Relaxed surfaces of AuGaTe2 (I-42m)

Miller indices refer to the conventional cell with roughly a = 6.0 Å, c = 13.3 Å. A slab's termination, or an adsorbate's site, needn't be the most stable one. Unless it was free, the lattice is the bulk crystal's, which may come from another functional.

A (001) slab (4 Au, 4 Ga and 8 Te atoms), relaxed in r2SCAN:
16
Lattice="6.11 0 0 0 6.11 0 0 0 25.3522" pbc="T T F"
Au 0 0 7.219
Te 4.326 1.784 7.582
Te 1.784 4.326 7.582
Ga 3.055 0 9.181
Ga 0 3.055 9.181
Te 1.275 1.275 10.78
Te 4.835 4.835 10.78
Au 3.055 3.055 11.265
Au 3.055 3.055 14.088
Te 4.835 1.275 14.572
Te 1.275 4.835 14.572
Ga 3.055 0 16.172
Ga 0 3.055 16.172
Te 1.784 1.784 17.77
Te 4.326 4.326 17.77
Au 0 0 18.133

A (105) slab (10 Au, 10 Ga and 20 Te atoms), relaxed in r2SCAN:
40
Lattice="6.11 0 0 -3.055 16.7856 0 0 0 27.5078" pbc="T T F"
Te -1.159 8.16 7.267
Au 3.143 6.375 7.567
Te 1.358 4.828 8.545
Ga 3.537 9.79 8.822
Te -2.185 12.261 8.896
Ga 0.058 7.014 9.391
Te 4.872 2.494 9.645
Au -0.242 10.795 9.849
Au 3.079 0.725 10.068
Te 1.565 8.98 10.439
Ga 3.073 4.278 10.574
Te -1.768 16.038 11.131
Te 4.299 6.578 11.292
Ga 0.005 1.519 11.85
Te 1.763 13.741 12.178
Au -0.008 5.18 12.472
Au -0.016 11.92 12.463
Te 1.779 3.366 12.76
Ga -0.007 15.538 13.14
Te -1.774 10.493 13.677
Te 4.336 1.048 13.831
Ga 3.048 12.789 14.368
Te 1.779 8.176 14.748
Au -0.008 6.362 15.036
Au 3.039 16.407 15.045
Te -1.292 14.586 15.33
Ga 0.005 10.022 15.658
Te 4.299 4.963 16.216
Te 1.287 12.289 16.377
Ga 3.073 7.263 16.934
Te 1.565 2.561 17.069
Au 3.079 10.816 17.439
Au 5.868 0.746 17.658
Te -1.238 9.047 17.863
Ga 0.058 4.527 18.116
Te 0.87 16.066 18.612
Ga 3.537 1.751 18.686
Te 1.358 6.713 18.963
Au 3.143 5.166 19.94
Te 4.951 3.381 20.241
